Relaxed surfaces of LaOS (Cmce)

Miller indices refer to the conventional cell with roughly a = 13.2 Å, b = 6.0 Å, c = 6.0 Å. A slab's termination, or an adsorbate's site, needn't be the most stable one. Unless it was free, the lattice is the bulk crystal's, which may come from another functional.

A (111) slab (12 La, 12 O and 12 S atoms), relaxed in r2SCAN:
36
Lattice="7.2712 0 0 2.4346 8.0514 0 0 0 27.6641" pbc="T T F"
S 1.794 2.061 7.767
S 2.177 3.851 8.8
O 4.993 0.706 9.016
O 6.113 4.769 9.057
La 6.54 2.479 9.259
La 7.66 6.461 9.319
La 3.211 1.307 10.386
La 4.402 5.219 10.519
S 2.872 7.928 10.529
O 6.066 6.983 10.84
O 4.851 2.929 10.908
S 8.119 3.02 11.92
S 8.718 5.025 11.944
S 7.056 0 12.538
O 4.882 5.129 12.826
O 3.642 1.087 12.858
La 5.317 2.77 13.229
La 6.527 6.837 13.196
La 1.954 1.62 14.435
La 3.179 5.604 14.468
O 3.629 3.303 14.806
O 4.824 7.313 14.838
S 7.487 4.39 15.126
S 6.424 1.37 15.744
S 8.259 7.417 15.72
O 2.42 1.462 16.756
O 3.64 5.458 16.824
S 6.833 4.513 17.136
La 5.304 7.223 17.145
La 4.06 3.083 17.278
La 2.046 5.981 18.345
La 0.731 1.911 18.405
O 2.278 3.684 18.648
O 3.592 7.673 18.607
S 5.095 0.539 18.864
S 5.477 2.329 19.897

A (101) slab (16 La, 16 O and 16 S atoms), relaxed in r2SCAN:
48
Lattice="5.9502 0 0 0 14.5405 0 0 0 25.5276" pbc="T T F"
S 3.93 1.387 7.767
S 2.02 8.657 7.767
La 5.861 6.493 8.119
La 0.089 13.763 8.119
O 1.282 4.962 8.794
O 4.668 12.232 8.794
O 4.498 4.974 8.88
O 1.452 12.244 8.88
S 2.389 1.055 9.178
S 3.562 8.325 9.178
La 5.852 3.217 9.599
La 0.098 10.488 9.599
La 2.88 5.324 10.48
La 3.07 12.594 10.48
S 5.293 0.349 10.746
S 0.657 7.619 10.746
O 1.407 3.602 11.407
O 4.392 3.647 11.431
O 1.559 10.917 11.431
O 4.544 10.872 11.407
S 5.127 6.966 12.081
S 0.823 14.236 12.081
La 2.977 1.964 12.273
La 2.973 9.234 12.273
La 5.948 4.091 13.255
La 0.002 11.361 13.255
S 2.152 6.359 13.447
S 3.798 13.63 13.447
O 4.534 2.408 14.097
O 1.569 2.453 14.12
O 1.416 9.678 14.097
O 4.382 9.723 14.12
S 3.632 5.706 14.781
S 2.318 12.976 14.781
La 0.095 0.731 15.048
La 5.855 8.001 15.048
La 3.073 2.837 15.929
La 2.877 10.108 15.929
S 0.587 5 16.35
S 5.364 12.27 16.35
O 4.428 1.081 16.648
O 1.523 8.351 16.648
O 1.693 1.093 16.734
O 4.257 8.363 16.734
La 2.886 6.832 17.408
La 3.064 14.102 17.408
S 4.995 4.668 17.76
S 0.955 11.938 17.76

A (110) slab (8 La, 8 O and 8 S atoms), relaxed in r2SCAN:
24
Lattice="5.9453 0 0 0 7.2712 0 0 0 25.5344" pbc="T T F"
S 5.055 7.078 7.787
La 2.987 2.008 8.117
O 4.374 3.499 8.803
O 1.637 3.564 8.864
S 0.66 0.197 9.174
La 3.03 5.284 9.601
La 0.029 3.169 10.479
S 3.689 0.872 10.747
O 4.491 4.849 11.385
O 1.529 4.887 11.456
S 2.212 1.516 12.091
La 0.033 6.527 12.277
La 3.005 4.396 13.258
S 5.185 2.136 13.444
O 4.501 6.036 14.078
O 1.518 6.075 14.15
S 0.716 2.78 14.787
La 3.002 0.483 15.056
La 0.057 5.639 15.933
S 3.632 3.455 16.36
O 4.61 0.088 16.671
O 1.401 0.153 16.731
La 0.015 1.643 17.417
S 2.082 3.845 17.747

A (421) slab (20 La, 20 O and 20 S atoms), relaxed in r2SCAN with the first 22 atoms held:
60
Lattice="9.3924 0 0 3.7506 12.04 0 0 0 26.0176" pbc="T T F"
La 6 1.346 11.176
La 7.143 10.694 11.777
O 3.766 1.049 11.971
O 10.338 7.069 11.971
La 10.69 9.42 12.213
S 8.687 0.037 12.253
S 4.454 9.064 12.256
S 6.335 4.071 12.775
La 8.082 6.728 12.814
S 4.926 7.084 12.772
O 1.863 3.059 13.057
O 8.434 9.079 13.057
La 2.236 5.454 13.251
La 9.022 2.762 13.852
O 9.395 5.157 14.047
O 6.574 11.177 14.047
S 6.333 1.132 14.332
La 3.176 1.488 14.289
S 4.924 4.145 14.329
S 10.555 11.192 14.847
S 2.571 8.179 14.85
La 4.319 10.836 14.89
O 12.25 10.796 7.967
S 2.443 0.875 8.124
S 10.09 4.062 8.095
La 8.85 0.94 8.31
S 8.36 7.76 8.474
S 6.744 10.942 8.649
La 9.939 10.53 8.753
O 6.775 0.683 9.058
O 3.733 6.954 9.056
La 4.136 9.237 9.15
S 8.577 4.546 9.437
La 10.915 6.618 9.702
O 11.282 8.997 9.944
O 4.716 3.091 10.127
S 7.028 7.809 10.105
La 4.959 5.321 10.169
La 2.53 2.596 10.684
S 4.483 11.916 10.746
S 8.672 2.916 10.753
O 2.78 4.999 10.978
O 9.366 10.957 10.994
O 0.915 1.179 15.105
O 7.542 7.135 15.076
La 7.814 9.63 15.313
La 5.307 6.863 15.865
O 5.643 9.1 15.874
O 8.55 3.285 16.138
La 8.849 5.637 16.275
S 2.575 5.141 16.503
S 10.583 8.356 16.483
La 6.213 2.997 16.894
S 3.122 3.139 16.992
S 4.341 0.076 17.106
O 6.64 5.267 17.059
O 12.934 11.488 17.064
La 9.789 1.614 17.29
La 10.781 11.344 17.69
O 7.518 1.461 18.05

A (312) slab (20 La, 20 O and 20 S atoms), relaxed in r2SCAN:
60
Lattice="9.3924 0 0 1.8595 10.9646 0 0 0 27.0091" pbc="T T F"
O 2.967 9.145 7.949
La 10.242 9.798 8.164
S 9.623 7.057 8.642
S 2.228 4.358 8.72
S 7.372 10.9 8.835
O 9.48 0.543 9.029
La 4.194 10.894 9.022
O 5.613 6.323 9.079
La 3.465 7.161 9.052
S 3.594 2.887 9.226
La 6.198 4.34 10.134
La 6.994 7.954 10.06
O 4.768 8.893 10.13
O 8.265 3.46 10.321
S 5.795 0.935 10.671
La 9.016 1.437 11.141
La 9.701 5.091 11.085
S 9.705 9.469 11.111
O 1.946 0.469 11.228
O 7.465 6.017 11.261
S 3.485 5.22 11.49
S 1.732 8.012 11.575
O 0.974 3.034 12.33
La 3.165 2.182 12.37
O 6.571 8.558 12.392
La 4.363 9.445 12.431
S 5.87 3.635 13.238
S 3.979 6.286 13.203
O 9.375 5.616 13.457
La 7.143 6.524 13.544
La 7.854 10.242 13.465
O 3.762 0.185 13.552
S 7.267 2.167 13.771
S 11.017 10.48 13.806
La 9.972 3.619 14.639
La 1.241 7.321 14.579
O 8.425 8.208 14.617
O 2.77 2.768 14.679
S 3.872 8.754 15.434
S 0.259 0.582 15.519
O 7.531 10.749 15.748
O 1.798 5.333 15.781
La 3.435 0.711 15.924
La 4.121 4.365 15.869
S 5.292 7.297 15.898
S 7.342 4.866 16.338
O 4.872 2.341 16.688
La 6.938 1.461 16.875
O 10.229 7.873 16.879
La 8.002 8.812 16.949
S 9.542 2.914 17.783
O 9.383 10.444 17.93
O 3.657 5.259 17.98
La 1.41 5.872 17.988
La 2.139 9.606 17.958
S 7.624 5.867 18.174
S 1.517 1.443 18.289
S 5.373 9.709 18.367
La 4.754 6.968 18.845
O 2.637 7.621 19.06
